Relaxed structures from a DFT study of F at the asymmetric 52.2° grain boundary (3 -4 0)/(2 -11 10) (Σ75) in fcc Cu

They can include metastable forms and reference structures, such as a clean host or a free molecule. Learned potentials proposed many of the starting structures, and made any amorphous part.

A form of the boundary (Cu247F16), relaxed in r2SCAN:
263
Lattice="9.1162 0 0.0064 2.1037 10.5187 0.0059 5.4903 2.0539 31.6918" pbc="T T T"
Cu 0 0 0
Cu 1.428 7.032 0.004
Cu 6.657 0.491 0.351
Cu 7.357 3.993 0.355
Cu 8.062 7.508 0.356
Cu 4.205 0.982 0.702
Cu 4.906 4.487 0.71
Cu 5.61 7.997 0.714
Cu 1.752 1.467 1.077
Cu 2.452 4.977 1.081
Cu 3.156 8.494 1.061
Cu 8.409 1.957 1.442
Cu 9.105 5.473 1.406
Cu 9.815 8.983 1.425
Cu 5.953 2.449 1.799
Cu 6.658 5.962 1.8
Cu 7.36 9.472 1.802
Cu 4.206 6.454 2.144
Cu 3.5 2.941 2.154
Cu 4.907 9.963 2.154
Cu 10.154 3.427 2.485
Cu 10.869 6.95 2.489
Cu 11.567 10.452 2.518
Cu 7.006 0.421 2.854
Cu 7.693 3.919 2.855
Cu 8.403 7.448 2.862
Cu 4.545 0.917 3.202
Cu 5.249 4.41 3.215
Cu 5.96 7.933 3.222
Cu 2.092 1.404 3.587
Cu 2.799 4.899 3.57
Cu 3.507 8.431 3.564
Cu 9.437 5.406 3.852
Cu 10.167 8.909 3.921
Cu 8.754 1.892 3.959
Cu 6.303 2.365 4.315
Cu 7.002 5.903 4.316
Cu 7.714 9.424 4.319
Cu 4.557 6.387 4.628
Cu 3.837 2.87 4.693
Cu 5.24 9.891 4.665
Cu 10.493 3.385 4.979
Cu 11.236 6.879 4.954
Cu 11.896 10.381 5.058
Cu 8.025 3.871 5.365
Cu 8.745 7.418 5.378
Cu 9.471 10.855 5.379
Cu 4.882 0.832 5.71
Cu 5.596 4.319 5.714
Cu 6.321 7.898 5.736
Cu 2.409 1.359 6.044
Cu 3.141 4.84 6.078
Cu 3.823 8.342 6.106
Cu 9.781 5.398 6.222
Cu 9.075 1.842 6.411
Cu 10.494 8.793 6.427
Cu 6.615 2.26 6.781
Cu 7.409 5.847 6.827
Cu 8.067 9.356 6.823
Cu 4.935 6.34 7.058
Cu 5.539 9.793 7.127
Cu 4.221 2.749 7.2
Cu 11.442 6.745 7.451
Cu 12.093 10.178 7.551
Cu 9.106 7.192 8.014
F 2.332 1.019 8.138
F 9.259 2.873 8.07
F 2.659 3.778 8.124
Cu 5.991 4.351 8.104
Cu 6.574 7.77 8.277
Cu 9.632 4.837 8.502
Cu 3.948 7.987 8.649
F 6.963 1.708 8.653
F 8.983 9.553 8.65
F 6.506 9.931 8.892
Cu 3.929 5.4 9.002
F 4.452 2.133 9.1
F 11.277 10.763 9.281
Cu 7.508 5.794 9.379
Cu 10.766 8.75 9.4
Cu 7.853 3.308 9.529
Cu 10.953 6.41 9.857
Cu 2.719 1.425 10.079
Cu 11.348 3.894 10.123
Cu 5.139 9.393 10.243
Cu 5.438 6.866 10.294
Cu 5.993 1.865 10.494
Cu 5.739 4.406 10.522
Cu 8.467 9.886 10.579
Cu 8.865 7.385 10.704
Cu 9.224 4.87 10.959
Cu 9.639 2.397 11.1
Cu 12.432 7.943 11.147
Cu 12.117 10.454 11.097
Cu 3.641 5.438 11.444
Cu 3.995 2.944 11.608
Cu 6.822 8.392 11.731
Cu 6.469 10.93 11.7
Cu 7.161 5.931 11.89
Cu 7.809 0.926 12.016
Cu 7.482 3.396 11.973
Cu 10.306 8.94 12.053
Cu 10.645 6.45 12.326
Cu 10.997 3.948 12.521
Cu 11.377 1.437 12.552
Cu 4.688 9.461 12.65
Cu 5.042 6.973 12.798
Cu 5.758 1.96 13.042
Cu 5.395 4.471 12.988
Cu 8.233 9.956 13.089
Cu 8.574 7.468 13.248
Cu 8.884 4.961 13.447
Cu 9.221 2.452 13.55
Cu 11.671 10.484 13.573
Cu 12.04 7.984 13.695
Cu 12.399 5.492 13.926
Cu 3.638 2.987 14.069
Cu 6.453 8.519 14.217
Cu 6.102 11.007 14.155
Cu 6.794 6.011 14.369
Cu 7.137 3.503 14.505
Cu 7.488 0.989 14.584
Cu 9.958 9.007 14.659
Cu 10.294 6.502 14.832
Cu 10.636 3.997 14.99
Cu 10.989 1.505 15.053
Cu 13.439 9.533 15.137
Cu 4.689 7.041 15.286
Cu 5.039 4.539 15.481
Cu 5.399 2.032 15.573
Cu 7.867 10.05 15.633
Cu 8.202 7.545 15.748
Cu 8.53 5.04 15.946
Cu 8.865 2.536 16.061
Cu 11.333 10.554 16.121
Cu 11.693 8.047 16.213
Cu 12.043 5.545 16.408
Cu 3.294 3.053 16.556
Cu 5.743 11.081 16.64
Cu 6.097 8.589 16.704
Cu 6.438 6.084 16.861
Cu 6.774 3.579 17.035
Cu 9.245 11.597 17.11
Cu 9.595 9.083 17.188
Cu 9.938 6.575 17.324
Cu 10.63 1.579 17.538
Cu 10.279 4.067 17.476
Cu 13.094 9.599 17.625
Cu 4.333 7.094 17.767
Cu 4.692 4.602 17.999
Cu 5.061 2.102 18.121
Cu 7.511 10.134 18.143
Cu 7.848 7.625 18.247
Cu 8.158 5.118 18.445
Cu 8.499 2.63 18.605
Cu 11.338 8.115 18.705
Cu 10.975 10.626 18.651
Cu 11.69 5.613 18.895
Cu 12.044 3.125 19.044
Cu 5.356 11.149 19.141
Cu 5.735 8.638 19.173
Cu 6.087 6.136 19.367
Cu 6.426 3.646 19.64
Cu 9.25 9.19 19.721
Cu 8.924 11.66 19.678
Cu 9.572 6.655 19.804
Cu 10.264 1.656 19.993
Cu 9.91 4.194 19.963
Cu 12.738 9.642 20.086
Cu 13.092 7.148 20.249
Cu 4.3 4.643 20.546
Cu 4.615 2.132 20.596
Cu 7.093 10.189 20.593
Cu 7.508 7.716 20.734
Cu 7.867 5.201 20.989
Cu 8.265 2.7 21.114
Cu 10.994 8.18 21.171
Cu 10.739 10.721 21.199
Cu 11.295 5.72 21.399
Cu 11.593 3.193 21.451
Cu 5.384 8.692 21.571
Cu 14.013 11.161 21.614
Cu 5.779 6.176 21.837
Cu 8.879 9.278 22.165
Cu 5.966 3.836 22.294
Cu 9.224 6.792 22.314
F 5.455 1.823 22.412
F 12.281 10.453 22.594
Cu 12.804 7.186 22.692
F 10.226 2.655 22.802
F 7.749 3.033 23.043
Cu 12.785 4.599 23.045
F 9.77 10.878 23.04
Cu 7.1 7.749 23.192
Cu 10.159 4.816 23.416
Cu 10.742 8.235 23.589
F 14.074 8.808 23.569
F 7.473 9.713 23.623
F 14.401 11.567 23.556
Cu 7.627 5.394 23.679
Cu 4.639 2.408 24.143
Cu 5.291 5.841 24.243
Cu 12.511 9.837 24.494
Cu 11.193 2.793 24.566
Cu 11.798 6.246 24.636
Cu 8.666 3.23 24.87
Cu 9.324 6.739 24.867
Cu 10.118 10.326 24.912
Cu 6.238 3.793 25.266
Cu 7.657 10.744 25.282
Cu 6.951 7.188 25.472
Cu 12.909 4.244 25.587
Cu 13.591 7.746 25.616
Cu 14.323 11.227 25.649
Cu 10.411 4.688 25.957
Cu 11.136 8.266 25.979
Cu 11.85 11.754 25.983
Cu 7.262 1.731 26.314
Cu 7.987 5.168 26.315
Cu 8.707 8.715 26.328
Cu 4.837 2.205 26.636
Cu 5.497 5.707 26.739
Cu 6.239 9.201 26.714
Cu 11.493 2.695 27.029
Cu 12.895 9.716 27
Cu 12.175 6.199 27.066
Cu 9.019 3.162 27.375
Cu 9.73 6.683 27.378
Cu 10.43 10.221 27.378
Cu 7.978 10.694 27.735
Cu 6.565 3.677 27.772
Cu 7.295 7.18 27.841
Cu 13.225 4.155 28.13
Cu 13.933 7.687 28.123
Cu 14.641 11.182 28.106
Cu 10.772 4.653 28.471
Cu 11.484 8.176 28.479
Cu 12.187 11.669 28.491
Cu 8.329 5.137 28.832
Cu 9.039 8.667 28.839
Cu 9.726 12.165 28.84
Cu 5.166 2.134 29.175
Cu 5.863 5.636 29.204
Cu 6.579 9.159 29.208
Cu 11.825 2.623 29.54
Cu 12.527 6.132 29.55
Cu 13.232 9.645 29.54
Cu 9.372 3.114 29.891
Cu 10.074 6.624 29.894
Cu 10.78 10.137 29.894
Cu 6.917 3.603 30.269
Cu 7.628 7.113 30.287
Cu 8.323 10.629 30.251
Cu 13.576 4.092 30.633
Cu 14.281 7.609 30.613
Cu 14.98 11.119 30.617
Cu 11.122 4.589 30.979
Cu 11.827 8.099 30.983
Cu 12.528 11.604 30.991
Cu 8.67 5.078 31.337
Cu 9.375 8.593 31.338
Cu 10.075 12.095 31.343
Cu 6.188 5.554 31.683

A form of the boundary (Cu247F16), relaxed in r2SCAN:
263
Lattice="9.1162 0 -0.0032 2.1037 10.5187 0.0054 5.2268 2.2624 31.6501" pbc="T T T"
Cu 0 0 0
Cu 1.406 7.009 0.01
Cu 6.665 0.485 0.358
Cu 7.365 4 0.36
Cu 8.067 7.506 0.369
Cu 4.205 0.979 0.705
Cu 4.906 4.486 0.708
Cu 5.605 8 0.712
Cu 1.745 1.471 1.073
Cu 2.45 4.974 1.071
Cu 3.15 8.489 1.068
Cu 8.411 1.965 1.436
Cu 9.113 5.473 1.44
Cu 9.821 8.97 1.438
Cu 5.96 2.451 1.779
Cu 6.656 5.973 1.782
Cu 7.362 9.465 1.792
Cu 3.497 2.94 2.124
Cu 4.193 6.452 2.133
Cu 4.896 9.962 2.145
Cu 10.154 3.438 2.477
Cu 10.866 6.929 2.513
Cu 11.561 10.451 2.51
Cu 7.015 0.414 2.863
Cu 7.702 3.938 2.866
Cu 8.42 7.436 2.875
Cu 4.551 0.906 3.192
Cu 5.252 4.427 3.184
Cu 5.938 7.938 3.207
Cu 2.096 1.415 3.583
Cu 2.795 4.885 3.591
Cu 3.484 8.416 3.57
Cu 8.751 1.909 3.939
Cu 9.445 5.391 3.954
Cu 10.177 8.894 3.962
Cu 6.289 2.387 4.273
Cu 7.002 5.926 4.276
Cu 7.717 9.377 4.285
Cu 3.871 2.879 4.605
Cu 4.524 6.383 4.613
Cu 5.234 9.909 4.657
Cu 10.492 3.375 4.968
Cu 11.204 6.818 5.017
Cu 11.906 10.415 5.026
Cu 8.034 3.869 5.4
Cu 8.776 7.337 5.418
Cu 9.439 10.88 5.367
Cu 5.599 4.386 5.638
Cu 4.893 0.809 5.662
Cu 6.288 7.887 5.702
Cu 3.792 8.369 6.05
Cu 2.441 1.374 6.068
Cu 3.179 4.779 6.172
Cu 9.08 1.858 6.424
Cu 9.801 5.266 6.461
Cu 10.45 8.831 6.491
Cu 6.564 2.392 6.729
Cu 8.006 9.301 6.747
Cu 7.353 5.879 6.809
Cu 4.885 6.385 7.034
Cu 5.502 9.802 7.126
F 3.306 2.763 7.247
Cu 11.456 6.797 7.448
Cu 12.172 10.216 7.502
Cu 9.682 10.865 7.762
Cu 8.225 3.82 7.939
Cu 9.083 7.172 8.03
Cu 5.874 4.432 8.065
F 10.2 4.094 8.218
Cu 6.503 7.826 8.261
F 10.196 1.394 8.475
F 5.923 1.592 8.513
Cu 3.98 8.084 8.571
F 7.875 9.409 8.841
F 5.656 10.917 8.772
Cu 4.177 2.946 9.004
Cu 3.819 5.446 8.953
Cu 10.772 8.705 9.098
Cu 7.415 5.848 9.366
F 8.074 2.742 9.604
F 10.177 10.594 9.67
Cu 10.825 6.442 9.813
Cu 2.35 1.504 10.047
Cu 11.185 3.987 9.956
Cu 5.018 9.506 10.164
Cu 5.335 6.983 10.286
Cu 6.018 2.037 10.528
Cu 5.571 4.497 10.478
Cu 8.768 7.487 10.668
Cu 8.366 10.006 10.696
Cu 9.107 5.029 10.948
Cu 9.422 2.506 11.055
Cu 12.299 8.03 11.086
Cu 11.901 10.477 11.11
Cu 3.832 3.009 11.449
Cu 3.47 5.525 11.388
Cu 6.315 11.082 11.615
Cu 6.679 8.531 11.715
Cu 7.016 6.03 11.836
Cu 7.339 3.564 12.024
Cu 7.684 1.022 12.145
Cu 10.166 9.002 12.145
Cu 10.521 6.558 12.297
Cu 10.849 4.038 12.435
Cu 11.185 1.544 12.503
Cu 4.55 9.567 12.606
Cu 4.898 7.06 12.764
Cu 5.23 4.571 12.943
Cu 5.598 2.078 13.007
Cu 8.055 10.074 13.123
Cu 8.41 7.574 13.232
Cu 8.759 5.078 13.418
Cu 9.093 2.573 13.529
Cu 11.554 10.585 13.601
Cu 11.92 8.089 13.68
Cu 12.252 5.587 13.871
Cu 3.485 3.087 13.984
Cu 5.933 11.111 14.096
Cu 6.284 8.605 14.198
Cu 6.648 6.109 14.342
Cu 6.988 3.608 14.497
Cu 7.34 1.105 14.595
Cu 9.808 9.122 14.664
Cu 10.157 6.624 14.806
Cu 10.507 4.118 14.948
Cu 10.858 1.619 15.037
Cu 13.302 9.634 15.132
Cu 4.537 7.133 15.272
Cu 4.88 4.634 15.44
Cu 5.226 2.131 15.526
Cu 7.685 10.146 15.618
Cu 8.044 7.65 15.739
Cu 8.392 5.149 15.909
Cu 8.751 2.653 16.03
Cu 11.21 10.668 16.121
Cu 11.556 8.165 16.207
Cu 11.899 5.666 16.375
Cu 3.133 3.166 16.515
Cu 5.578 11.18 16.611
Cu 5.929 8.681 16.7
Cu 6.278 6.176 16.842
Cu 6.627 3.677 16.984
Cu 9.095 11.694 17.053
Cu 9.448 9.191 17.15
Cu 9.788 6.691 17.305
Cu 10.152 4.194 17.449
Cu 10.502 1.689 17.552
Cu 12.951 9.712 17.663
Cu 4.184 7.213 17.776
Cu 4.882 2.215 18.046
Cu 4.515 4.711 17.967
Cu 7.343 10.227 18.118
Cu 7.677 7.722 18.229
Cu 8.026 5.226 18.415
Cu 8.381 2.725 18.524
Cu 10.838 10.721 18.64
Cu 11.206 8.229 18.704
Cu 11.537 5.739 18.883
Cu 11.886 3.233 19.041
Cu 5.25 11.256 19.144
Cu 5.586 8.761 19.213
Cu 5.914 6.242 19.351
Cu 6.269 3.798 19.503
Cu 8.752 11.777 19.503
Cu 9.096 9.235 19.623
Cu 9.42 6.77 19.812
Cu 9.757 4.268 19.932
Cu 10.121 1.717 20.033
Cu 12.604 9.79 20.199
Cu 12.966 7.274 20.26
Cu 4.535 2.322 20.538
Cu 4.137 4.77 20.561
Cu 7.014 10.294 20.593
Cu 7.329 7.77 20.7
Cu 8.07 2.794 20.952
Cu 7.668 5.313 20.979
Cu 10.418 10.762 21.119
Cu 10.865 8.302 21.169
Cu 11.101 5.816 21.361
Cu 11.418 3.293 21.483
Cu 14.086 11.296 21.601
Cu 5.25 8.813 21.691
Cu 5.611 6.358 21.834
F 6.259 2.205 21.978
F 8.362 10.058 22.043
Cu 9.021 6.952 22.281
Cu 5.663 4.094 22.55
Cu 12.259 9.854 22.643
Cu 12.616 7.354 22.695
F 8.561 3.391 22.807
F 10.78 1.882 22.876
Cu 12.456 4.716 23.076
F 10.512 11.207 23.134
F 6.239 11.406 23.173
Cu 9.933 4.974 23.386
F 6.236 8.705 23.43
Cu 7.353 5.627 23.617
Cu 10.561 8.367 23.583
Cu 8.211 8.98 23.709
Cu 6.753 1.934 23.886
Cu 4.263 2.583 24.146
Cu 4.979 6.003 24.199
F 13.13 10.036 24.401
Cu 10.934 2.998 24.522
Cu 11.551 6.414 24.614
Cu 9.083 6.92 24.839
Cu 8.429 3.499 24.9
Cu 9.872 10.407 24.919
Cu 5.986 3.968 25.157
Cu 6.635 7.533 25.187
Cu 7.356 10.941 25.223
Cu 13.257 8.02 25.476
Cu 12.644 4.431 25.598
Cu 13.994 11.425 25.58
Cu 10.148 4.912 25.945
Cu 10.837 8.413 26.009
Cu 11.543 11.99 25.986
Cu 7.66 5.463 26.229
Cu 8.401 8.93 26.247
Cu 6.997 1.919 26.281
Cu 4.53 2.384 26.622
Cu 5.232 5.981 26.63
Cu 5.944 9.424 26.68
Cu 11.202 2.89 26.991
Cu 11.912 6.416 27.034
Cu 12.564 9.921 27.042
Cu 8.719 3.422 27.362
Cu 9.434 6.874 27.372
Cu 10.147 10.413 27.374
Cu 6.259 3.906 27.686
Cu 6.991 7.408 27.694
Cu 7.685 10.89 27.708
Cu 12.952 4.384 28.077
Cu 13.641 7.915 28.056
Cu 14.34 11.385 28.064
Cu 10.497 4.861 28.44
Cu 11.184 8.372 28.463
Cu 11.885 11.893 28.455
Cu 8.016 5.363 28.773
Cu 8.734 8.861 28.782
Cu 9.421 12.386 28.784
Cu 4.875 2.349 29.137
Cu 5.57 5.871 29.135
Cu 6.282 9.361 29.17
Cu 11.54 2.837 29.502
Cu 12.243 6.347 29.515
Cu 12.939 9.86 29.524
Cu 9.074 3.334 29.856
Cu 9.78 6.826 29.865
Cu 10.475 10.348 29.868
Cu 6.614 3.829 30.209
Cu 7.323 7.326 30.208
Cu 8.025 10.835 30.212
Cu 13.285 4.311 30.58
Cu 13.986 7.825 30.576
Cu 14.691 11.328 30.575
Cu 10.831 4.799 30.935
Cu 11.529 8.313 30.939
Cu 12.231 11.821 30.943
Cu 8.369 5.294 31.278
Cu 9.071 8.8 31.287
Cu 9.771 12.315 31.289
Cu 15.03 5.79 31.637

A form of the boundary (Cu247F16), relaxed in r2SCAN:
263
Lattice="9.1162 0 -0.0002 2.1037 10.5187 0.006 5.4579 1.9338 31.676" pbc="T T T"
Cu 0 0 0
Cu 1.41 7.025 0.005
Cu 6.657 0.488 0.352
Cu 7.357 3.989 0.355
Cu 8.067 7.513 0.365
Cu 4.204 0.974 0.716
Cu 4.904 4.486 0.708
Cu 5.613 8.003 0.715
Cu 1.747 1.459 1.077
Cu 2.45 4.98 1.077
Cu 3.159 8.498 1.064
Cu 8.404 1.949 1.445
Cu 9.108 5.474 1.402
Cu 9.82 8.99 1.431
Cu 5.952 2.441 1.799
Cu 6.66 5.967 1.796
Cu 7.36 9.472 1.798
Cu 3.491 2.935 2.118
Cu 4.205 6.46 2.14
Cu 4.905 9.962 2.16
Cu 10.149 3.421 2.466
Cu 10.869 6.954 2.489
Cu 11.57 10.45 2.525
Cu 7.008 0.416 2.863
Cu 7.692 3.914 2.852
Cu 8.41 7.46 2.86
Cu 4.545 0.901 3.228
Cu 5.253 4.414 3.198
Cu 5.951 7.942 3.23
Cu 2.092 1.402 3.607
Cu 2.796 4.897 3.562
Cu 3.507 8.434 3.578
Cu 9.427 5.404 3.846
Cu 10.177 8.911 3.94
Cu 8.743 1.882 3.964
Cu 6.298 2.359 4.33
Cu 7.008 5.917 4.29
Cu 7.715 9.417 4.323
Cu 3.857 2.876 4.586
Cu 4.543 6.373 4.627
Cu 5.219 9.913 4.703
Cu 10.464 3.391 4.922
Cu 11.236 6.853 4.954
Cu 11.915 10.406 5.086
Cu 7.377 0.334 5.403
Cu 8.004 3.854 5.381
Cu 8.743 7.401 5.37
Cu 4.871 0.803 5.698
Cu 5.61 4.345 5.671
Cu 6.304 7.899 5.735
Cu 2.422 1.455 6.111
Cu 3.15 4.793 6.086
Cu 3.806 8.331 6.113
Cu 9.764 5.372 6.209
Cu 9.066 1.859 6.425
Cu 10.496 8.757 6.426
Cu 6.639 2.322 6.831
Cu 7.398 5.844 6.805
Cu 8.074 9.292 6.829
Cu 4.903 6.333 7.048
Cu 5.517 9.747 7.173
F 2.904 3.147 7.274
Cu 11.424 6.664 7.448
Cu 12.057 10.166 7.546
F 4.876 1.485 7.582
Cu 9.103 7.156 8.015
F 9.409 2.837 8.1
Cu 5.974 4.4 8.072
F 2.421 0.791 8.261
Cu 6.563 7.713 8.272
Cu 9.702 4.803 8.488
F 9.008 9.587 8.62
Cu 3.901 7.934 8.658
F 7.071 1.701 8.76
Cu 4.19 2.857 8.901
Cu 3.852 5.325 8.957
F 6.542 9.736 8.984
F 11.308 10.721 9.31
Cu 7.522 5.77 9.378
Cu 10.726 8.713 9.413
Cu 7.875 3.336 9.508
Cu 10.944 6.363 9.847
Cu 2.586 1.347 10.143
Cu 11.341 3.84 10.08
Cu 5.408 6.805 10.285
Cu 5.076 9.327 10.273
Cu 5.683 4.309 10.45
Cu 6.006 1.818 10.497
Cu 8.459 9.844 10.566
Cu 8.854 7.35 10.71
Cu 9.227 4.832 10.948
Cu 9.592 2.361 11.113
Cu 12.398 7.883 11.154
Cu 12.048 10.375 11.151
Cu 3.612 5.382 11.429
Cu 3.978 2.851 11.487
Cu 6.798 8.34 11.735
Cu 6.444 10.89 11.655
Cu 7.12 5.859 11.853
Cu 7.788 0.868 12.047
Cu 7.46 3.361 11.969
Cu 10.263 8.879 12.072
Cu 10.623 6.397 12.326
Cu 10.977 3.892 12.517
Cu 11.344 1.385 12.569
Cu 4.668 9.412 12.671
Cu 5.015 6.912 12.786
Cu 5.725 1.909 13.028
Cu 5.36 4.41 12.952
Cu 8.193 9.903 13.085
Cu 8.535 7.399 13.244
Cu 8.86 4.911 13.432
Cu 9.194 2.4 13.55
Cu 11.648 10.426 13.597
Cu 12.015 7.932 13.7
Cu 12.376 5.434 13.902
Cu 3.62 2.931 14.017
Cu 6.08 10.95 14.137
Cu 6.423 8.453 14.213
Cu 6.763 5.949 14.354
Cu 7.105 3.446 14.49
Cu 7.454 0.934 14.58
Cu 9.923 8.947 14.654
Cu 10.271 6.449 14.828
Cu 10.612 3.945 14.978
Cu 10.969 1.452 15.052
Cu 13.415 9.476 15.153
Cu 4.658 6.981 15.283
Cu 5.011 4.476 15.458
Cu 5.368 1.975 15.558
Cu 7.834 9.987 15.626
Cu 8.175 7.486 15.748
Cu 8.502 4.985 15.926
Cu 8.843 2.484 16.048
Cu 11.309 10.496 16.117
Cu 11.666 7.994 16.217
Cu 12.019 5.49 16.391
Cu 3.262 2.994 16.522
Cu 5.708 11.019 16.623
Cu 6.065 8.525 16.697
Cu 6.406 6.022 16.847
Cu 6.755 3.524 17.021
Cu 9.223 11.537 17.094
Cu 9.572 9.024 17.185
Cu 9.914 6.521 17.32
Cu 10.597 1.521 17.538
Cu 10.254 4.018 17.462
Cu 13.057 9.539 17.657
Cu 4.301 7.037 17.773
Cu 4.662 4.539 17.975
Cu 5.029 2.045 18.078
Cu 7.483 10.07 18.125
Cu 7.817 7.559 18.243
Cu 8.142 5.072 18.431
Cu 8.484 2.568 18.59
Cu 10.953 10.561 18.647
Cu 11.317 8.06 18.722
Cu 11.662 5.559 18.889
Cu 12.009 3.059 19.004
Cu 5.333 11.086 19.106
Cu 5.7 8.579 19.158
Cu 6.054 6.074 19.349
Cu 6.414 3.592 19.602
Cu 8.889 11.602 19.628
Cu 9.217 9.11 19.706
Cu 9.557 6.611 19.822
Cu 9.879 4.131 19.94
Cu 10.233 1.581 20.02
Cu 13.065 7.088 20.246
Cu 12.699 9.619 20.188
Cu 4.629 2.095 20.524
Cu 4.28 4.588 20.52
Cu 7.086 10.11 20.562
Cu 7.45 7.639 20.727
Cu 7.823 5.121 20.965
Cu 8.218 2.627 21.109
Cu 10.994 8.161 21.225
Cu 10.671 10.652 21.178
Cu 11.601 3.144 21.402
Cu 11.269 5.666 21.39
Cu 14.091 11.124 21.532
Cu 5.336 8.63 21.595
Cu 5.733 6.107 21.828
Cu 8.802 9.135 22.167
Cu 5.951 3.757 22.262
Cu 9.155 6.701 22.297
F 5.369 1.75 22.365
F 10.135 2.735 22.69
Cu 12.825 7.146 22.718
Cu 12.487 9.614 22.774
F 9.606 10.769 22.915
Cu 12.776 4.537 23.017
F 7.669 2.884 23.055
Cu 6.975 7.668 23.187
Cu 10.115 4.758 23.403
F 14.256 11.679 23.414
Cu 10.703 8.071 23.603
F 7.268 9.633 23.574
Cu 7.574 5.314 23.66
Cu 4.62 2.305 24.129
F 11.801 10.985 24.093
Cu 5.253 5.807 24.226
F 13.773 9.323 24.401
Cu 11.161 2.724 24.502
Cu 11.774 6.137 24.627
Cu 8.603 3.179 24.846
Cu 10.038 10.149 24.844
Cu 9.279 6.626 24.869
Cu 6.181 3.714 25.249
Cu 7.611 10.612 25.25
Cu 6.913 7.099 25.466
Cu 12.871 4.139 25.561
Cu 13.527 7.678 25.588
Cu 14.256 11.016 25.563
Cu 10.374 4.572 25.94
Cu 11.067 8.125 26.003
Cu 11.806 11.668 25.977
Cu 7.197 1.618 26.266
Cu 7.934 5.07 26.305
Cu 8.673 8.617 26.294
Cu 4.762 2.065 26.589
Cu 5.441 5.617 26.721
Cu 6.213 9.08 26.753
Cu 11.458 2.557 26.972
Cu 12.134 6.097 27.048
Cu 12.82 9.595 27.089
Cu 10.379 10.111 27.345
Cu 8.962 3.054 27.351
Cu 9.669 6.553 27.385
Cu 6.5 3.559 27.735
Cu 7.934 10.588 27.711
Cu 7.251 7.067 27.828
Cu 13.17 4.037 28.097
Cu 13.881 7.574 28.113
Cu 14.585 11.068 28.068
Cu 10.726 4.529 28.444
Cu 12.132 11.569 28.447
Cu 11.424 8.057 28.477
Cu 8.267 5.011 28.815
Cu 8.985 8.557 28.823
Cu 9.67 12.055 28.811
Cu 5.107 2.021 29.15
Cu 5.808 5.516 29.186
Cu 6.528 9.049 29.209
Cu 11.772 2.509 29.514
Cu 12.472 6.01 29.534
Cu 13.186 9.536 29.557
Cu 9.317 2.999 29.877
Cu 10.017 6.503 29.879
Cu 10.725 10.03 29.876
Cu 6.857 3.481 30.244
Cu 8.273 10.521 30.229
Cu 7.57 6.996 30.273
Cu 13.518 3.973 30.611
Cu 14.227 7.491 30.598
Cu 14.93 11.012 30.597
Cu 11.064 4.468 30.96
Cu 11.773 7.984 30.967
Cu 12.473 11.496 30.958
Cu 8.61 4.957 31.31
Cu 9.321 8.482 31.319
Cu 10.02 11.982 31.323
Cu 15.267 5.445 31.67
